Relaxed structures from a DFT study of these cases:
- interstitial S in Ta (Im-3m)
- off-center S on Ta's site in Ta (Im-3m)

They can include metastable forms and reference structures, such as a clean host or a free molecule. Learned potentials proposed many of the starting structures, and made any amorphous part.

A periodic cell (1 S and 216 Ta atoms), relaxed in r2SCAN:
217
Lattice="-9.9163 9.9163 9.9163 9.9163 -9.9163 9.9163 9.9163 9.9163 -9.9163" pbc="T T T"
Ta 11.569 8.221 -8.221
Ta 9.905 6.594 -6.594
Ta 13.233 6.594 -6.594
Ta 9.882 9.916 -6.602
Ta 8.268 4.96 -4.96
Ta 11.569 4.958 -4.958
Ta 14.87 4.96 -4.96
Ta 4.947 8.267 -4.941
Ta 8.256 8.269 -4.95
Ta 4.947 11.565 -4.941
Ta 8.256 11.564 -4.95
Ta 6.638 3.325 -3.325
Ta 9.924 3.312 -3.312
Ta 13.215 3.312 -3.312
Ta 16.5 3.325 -3.325
Ta 3.3 6.608 -3.296
Ta 6.611 6.616 -3.3
Ta 9.922 6.62 -3.309
Ta 3.3 9.916 -3.29
Ta 6.605 9.916 -3.294
Ta 3.3 13.225 -3.296
Ta 6.611 13.217 -3.3
Ta 5.071 1.721 -1.721
Ta 8.308 1.671 -1.671
Ta 11.569 1.659 -1.659
Ta 14.83 1.671 -1.671
Ta 18.067 1.721 -1.721
Ta 1.653 4.944 -1.65
Ta 11.569 4.975 -1.655
Ta 8.267 8.27 -1.656
Ta 8.267 11.563 -1.656
Ta 1.653 14.889 -1.65
Ta 4.966 4.967 -1.648
Ta 8.275 4.976 -1.649
Ta 1.653 8.258 -1.643
Ta 4.955 8.261 -1.646
Ta 1.653 11.575 -1.643
Ta 4.955 11.572 -1.646
S 1.653 0 0
Ta 3.89 0 0
Ta 6.737 0 0
Ta 9.929 0 0
Ta 13.209 0 0
Ta 16.401 0 0
Ta 19.248 0 0
Ta 3.34 3.314 0
Ta 6.661 3.335 0
Ta 9.933 3.326 0
Ta 13.205 3.326 0
Ta 16.477 3.335 0
Ta 0.003 6.603 0
Ta 3.303 6.603 0
Ta 6.616 6.623 0
Ta 9.922 6.626 0
Ta 0 9.916 0
Ta 3.306 9.916 0
Ta 6.611 9.916 0
Ta 0.003 13.23 0
Ta 3.303 13.23 0
Ta 6.616 13.21 0
Ta 4.966 4.967 1.648
Ta 8.275 4.976 1.649
Ta 1.653 8.258 1.643
Ta 4.955 8.261 1.646
Ta 1.653 11.575 1.643
Ta 4.955 11.572 1.646
Ta 5.071 -1.721 1.721
Ta 8.308 -1.671 1.671
Ta 11.569 -1.659 1.659
Ta 14.83 -1.671 1.671
Ta 18.067 -1.721 1.721
Ta 1.653 1.696 1.696
Ta 5.071 1.721 1.721
Ta 8.308 1.671 1.671
Ta 11.569 1.659 1.659
Ta 14.83 1.671 1.671
Ta 18.067 1.721 1.721
Ta 1.653 4.944 1.65
Ta 11.569 4.975 1.655
Ta 8.267 8.27 1.656
Ta 8.267 11.563 1.656
Ta 1.653 14.889 1.65
Ta 6.638 -3.325 3.325
Ta 9.924 -3.312 3.312
Ta 13.215 -3.312 3.312
Ta 16.5 -3.325 3.325
Ta 3.34 0 3.314
Ta 6.661 0 3.335
Ta 9.933 0 3.326
Ta 13.205 0 3.326
Ta 16.477 0 3.335
Ta -0.011 3.323 3.323
Ta 3.317 3.323 3.323
Ta 6.638 3.325 3.325
Ta 9.924 3.312 3.312
Ta 13.215 3.312 3.312
Ta 16.5 3.325 3.325
Ta 0.005 6.608 3.296
Ta 3.3 6.608 3.296
Ta 6.611 6.616 3.3
Ta 9.922 6.62 3.309
Ta 0.006 9.916 3.29
Ta 3.3 9.916 3.29
Ta 6.605 9.916 3.294
Ta 0.005 13.225 3.296
Ta 3.3 13.225 3.296
Ta 6.611 13.217 3.3
Ta 1.653 -1.65 4.944
Ta 1.653 1.65 4.944
Ta -4.95 8.269 4.95
Ta -1.641 8.267 4.941
Ta 1.653 8.262 4.941
Ta 4.947 8.267 4.941
Ta 8.256 8.269 4.95
Ta -4.95 11.564 4.95
Ta -1.641 11.565 4.941
Ta 1.653 11.571 4.941
Ta 4.947 11.565 4.941
Ta 8.256 11.564 4.95
Ta 8.268 -4.96 4.96
Ta 11.569 -4.958 4.958
Ta 14.87 -4.96 4.96
Ta 11.569 -1.655 4.975
Ta 4.966 -1.648 4.967
Ta 8.275 -1.649 4.976
Ta 4.966 1.648 4.967
Ta 8.275 1.649 4.976
Ta 11.569 1.655 4.975
Ta -1.648 4.956 4.956
Ta 1.653 4.959 4.959
Ta 4.953 4.956 4.956
Ta 8.268 4.96 4.96
Ta 11.569 4.958 4.958
Ta 14.87 4.96 4.96
Ta 9.905 -6.594 6.594
Ta 13.233 -6.594 6.594
Ta 3.3 -3.296 6.608
Ta 6.611 -3.3 6.616
Ta 9.922 -3.309 6.62
Ta 0.003 0 6.603
Ta 3.303 0 6.603
Ta 6.616 0 6.623
Ta 9.922 0 6.626
Ta 0.005 3.296 6.608
Ta 3.3 3.296 6.608
Ta 6.611 3.3 6.616
Ta 9.922 3.309 6.62
Ta -3.278 6.591 6.591
Ta 0.007 6.605 6.605
Ta 3.298 6.605 6.605
Ta 6.584 6.591 6.591
Ta 9.905 6.594 6.594
Ta 13.233 6.594 6.594
Ta -6.577 9.916 6.602
Ta -3.255 9.916 6.581
Ta 0.017 9.916 6.591
Ta 3.289 9.916 6.591
Ta 6.561 9.916 6.581
Ta 9.882 9.916 6.602
Ta 11.569 -8.221 8.221
Ta -4.845 8.195 8.195
Ta -1.608 8.245 8.245
Ta 4.914 8.245 8.245
Ta 8.15 8.195 8.195
Ta 11.569 8.221 8.221
Ta 4.947 -4.941 8.267
Ta 8.256 -4.95 8.269
Ta 8.267 -1.656 8.27
Ta 1.653 -1.643 8.258
Ta 4.955 -1.646 8.261
Ta 1.653 1.643 8.258
Ta 4.955 1.646 8.261
Ta 8.267 1.656 8.27
Ta -4.95 4.95 8.269
Ta -1.641 4.941 8.267
Ta 1.653 4.941 8.262
Ta 4.947 4.941 8.267
Ta 8.256 4.95 8.269
Ta 1.653 8.258 8.258
Ta 9.882 -6.602 9.916
Ta 3.3 -3.29 9.916
Ta 6.605 -3.294 9.916
Ta 0 0 9.916
Ta 3.306 0 9.916
Ta 6.611 0 9.916
Ta 0.006 3.29 9.916
Ta 3.3 3.29 9.916
Ta 6.605 3.294 9.916
Ta -6.577 6.602 9.916
Ta -3.255 6.581 9.916
Ta 0.017 6.591 9.916
Ta 3.289 6.591 9.916
Ta 6.561 6.581 9.916
Ta 9.882 6.602 9.916
Ta 4.947 -4.941 11.565
Ta 8.256 -4.95 11.564
Ta 8.267 -1.656 11.563
Ta 1.653 -1.643 11.575
Ta 4.955 -1.646 11.572
Ta 1.653 1.643 11.575
Ta 4.955 1.646 11.572
Ta 8.267 1.656 11.563
Ta -4.95 4.95 11.564
Ta -1.641 4.941 11.565
Ta 1.653 4.941 11.571
Ta 4.947 4.941 11.565
Ta 8.256 4.95 11.564
Ta 3.3 -3.296 13.225
Ta 6.611 -3.3 13.217
Ta 0.003 0 13.23
Ta 3.303 0 13.23
Ta 6.616 0 13.21
Ta 0.005 3.296 13.225
Ta 3.3 3.296 13.225
Ta 6.611 3.3 13.217
Ta 1.653 -1.65 14.889
Ta 1.653 1.65 14.889

A periodic cell (1 S and 215 Ta atoms), relaxed in r2SCAN:
216
Lattice="-9.9163 9.9163 9.9163 9.9163 -9.9163 9.9163 9.9163 9.9163 -9.9163" pbc="T T T"
Ta 8.248 8.248 -8.247
Ta 6.603 6.603 -6.604
Ta 9.916 6.611 -6.612
Ta 6.611 9.916 -6.612
Ta 8.258 8.258 -4.95
Ta 6.604 3.301 -3.3
Ta 9.916 3.303 -3.304
Ta 13.229 3.301 -3.3
Ta 3.301 6.604 -3.3
Ta 6.608 6.608 -3.306
Ta 9.916 6.608 -3.304
Ta 3.303 9.916 -3.304
Ta 6.608 9.916 -3.304
Ta 3.301 13.229 -3.3
Ta 8.266 1.651 -1.652
Ta 11.567 1.651 -1.652
Ta 8.26 4.954 -1.654
Ta 11.573 4.954 -1.654
Ta 1.651 8.266 -1.652
Ta 4.954 8.26 -1.654
Ta 8.262 8.262 -1.653
Ta 1.651 11.567 -1.652
Ta 4.954 11.573 -1.654
Ta 4.95 4.95 -1.648
Ta 3.36 0 0.003
Ta 9.916 0 0.001
Ta 16.472 0 0.003
Ta 3.284 3.284 -0.002
Ta 6.609 3.302 0
Ta 9.916 3.308 -0.001
Ta 13.224 3.302 0
Ta 0 3.36 0.003
Ta 3.302 6.609 0
Ta 6.609 6.609 -0.002
Ta 9.916 6.603 -0.004
Ta 0 9.916 0.001
Ta 3.308 9.916 -0.001
Ta 6.603 9.916 -0.004
Ta 3.302 13.224 0
Ta 0 16.472 0.003
S 0 0 0.743
Ta 4.954 4.954 1.649
Ta 8.26 8.26 1.643
Ta 1.668 -1.668 1.669
Ta 8.266 -1.653 1.653
Ta 11.567 -1.653 1.653
Ta -1.668 1.668 1.669
Ta 1.668 1.668 1.669
Ta 4.958 1.659 1.656
Ta 8.266 1.653 1.653
Ta 11.567 1.653 1.653
Ta 14.874 1.659 1.656
Ta 1.659 4.958 1.656
Ta 8.263 4.957 1.653
Ta 11.57 4.957 1.653
Ta -1.653 8.266 1.653
Ta 1.653 8.266 1.653
Ta 4.957 8.263 1.653
Ta -1.653 11.567 1.653
Ta 1.653 11.567 1.653
Ta 4.957 11.57 1.653
Ta 1.659 14.874 1.656
Ta 3.314 -3.314 3.312
Ta 6.611 -3.304 3.304
Ta 9.916 -3.305 3.307
Ta 13.222 -3.304 3.304
Ta 3.305 0 3.304
Ta 6.614 0 3.305
Ta 9.916 0 3.31
Ta 13.218 0 3.305
Ta -3.314 3.314 3.312
Ta 0 3.305 3.304
Ta 3.314 3.314 3.312
Ta 6.611 3.304 3.304
Ta 9.916 3.305 3.307
Ta 13.222 3.304 3.304
Ta -3.304 6.611 3.304
Ta 0 6.614 3.305
Ta 3.304 6.611 3.304
Ta 6.612 6.612 3.305
Ta 9.916 6.611 3.299
Ta -3.305 9.916 3.307
Ta 0 9.916 3.31
Ta 3.305 9.916 3.307
Ta 6.611 9.916 3.299
Ta -3.304 13.222 3.304
Ta 0 13.218 3.305
Ta 3.304 13.222 3.304
Ta 0 0 3.379
Ta 8.253 8.253 4.944
Ta 8.268 -4.965 4.965
Ta 11.565 -4.965 4.965
Ta 1.659 -1.659 4.966
Ta 4.96 -1.651 4.958
Ta 8.264 -1.656 4.961
Ta 11.568 -1.656 4.961
Ta 14.873 -1.651 4.958
Ta -1.659 1.659 4.966
Ta 1.659 1.659 4.966
Ta 4.96 1.651 4.958
Ta 8.264 1.656 4.961
Ta 11.568 1.656 4.961
Ta 14.873 1.651 4.958
Ta -1.651 4.96 4.958
Ta 1.651 4.96 4.958
Ta 4.963 4.963 4.961
Ta 8.268 4.965 4.965
Ta 11.565 4.965 4.965
Ta -4.965 8.268 4.965
Ta -1.656 8.264 4.961
Ta 1.656 8.264 4.961
Ta 4.965 8.268 4.965
Ta -4.965 11.565 4.965
Ta -1.656 11.568 4.961
Ta 1.656 11.568 4.961
Ta 4.965 11.565 4.965
Ta -1.651 14.873 4.958
Ta 1.651 14.873 4.958
Ta 3.308 -3.308 6.61
Ta 6.616 -3.312 6.616
Ta 9.916 -3.31 6.616
Ta 0 0 6.621
Ta 3.308 0 6.613
Ta 6.613 0 6.612
Ta 9.916 0 6.609
Ta -3.308 3.308 6.61
Ta 0 3.308 6.613
Ta 3.308 3.308 6.61
Ta 6.616 3.312 6.616
Ta 9.916 3.31 6.616
Ta -3.312 6.616 6.616
Ta 0 6.613 6.612
Ta 3.312 6.616 6.616
Ta 6.625 6.625 6.618
Ta 9.916 6.639 6.623
Ta -3.31 9.916 6.616
Ta 0 9.916 6.609
Ta 3.31 9.916 6.616
Ta 6.639 9.916 6.623
Ta 4.967 -4.967 8.268
Ta 8.265 -4.967 8.26
Ta 11.568 -4.967 8.26
Ta 1.654 -1.654 8.264
Ta 4.962 -1.656 8.262
Ta 8.265 -1.651 8.265
Ta -1.654 1.654 8.264
Ta 1.654 1.654 8.264
Ta 4.962 1.656 8.262
Ta 8.265 1.651 8.265
Ta -4.967 4.967 8.268
Ta -1.656 4.962 8.262
Ta 1.656 4.962 8.262
Ta 4.967 4.967 8.268
Ta 8.265 4.967 8.26
Ta 11.568 4.967 8.26
Ta -4.967 8.265 8.26
Ta -1.651 8.265 8.265
Ta 1.651 8.265 8.265
Ta 4.967 8.265 8.26
Ta 8.315 8.315 8.268
Ta -4.967 11.568 8.26
Ta 4.967 11.568 8.26
Ta 6.632 -6.632 9.914
Ta 3.308 -3.308 9.915
Ta 6.615 -3.308 9.916
Ta 9.916 -3.301 9.914
Ta 0 0 9.917
Ta 3.313 0 9.912
Ta 6.608 0 9.916
Ta -3.308 3.308 9.915
Ta 0 3.313 9.912
Ta 3.308 3.308 9.915
Ta 6.615 3.308 9.916
Ta 9.916 3.301 9.914
Ta -6.632 6.632 9.914
Ta -3.308 6.615 9.916
Ta 0 6.608 9.916
Ta 3.308 6.615 9.916
Ta 6.632 6.632 9.914
Ta -3.301 9.916 9.914
Ta 3.301 9.916 9.914
Ta 4.963 -4.963 11.565
Ta 8.258 -4.958 11.573
Ta 1.656 -1.656 11.559
Ta 4.96 -1.653 11.569
Ta -1.656 1.656 11.559
Ta 1.656 1.656 11.559
Ta 4.96 1.653 11.569
Ta -4.963 4.963 11.565
Ta -1.653 4.96 11.569
Ta 1.653 4.96 11.569
Ta 4.963 4.963 11.565
Ta 8.258 4.958 11.573
Ta -4.958 8.258 11.573
Ta 4.958 8.258 11.573
Ta 3.304 -3.304 13.221
Ta 0 0 13.196
Ta 3.306 0 13.215
Ta -3.304 3.304 13.221
Ta 0 3.306 13.215
Ta 3.304 3.304 13.221
Ta 4.953 -4.953 14.877
Ta 1.663 -1.663 14.86
Ta -1.663 1.663 14.86
Ta 1.663 1.663 14.86
Ta -4.953 4.953 14.877
Ta 4.953 4.953 14.877
Ta 0 0 16.41
Ta 3.291 -3.291 16.535
Ta 3.278 0 16.54
Ta -3.291 3.291 16.535
Ta 0 3.278 16.54
Ta 3.291 3.291 16.535
Ta 1.601 -1.601 18.184
Ta -1.601 1.601 18.184
Ta 1.601 1.601 18.184
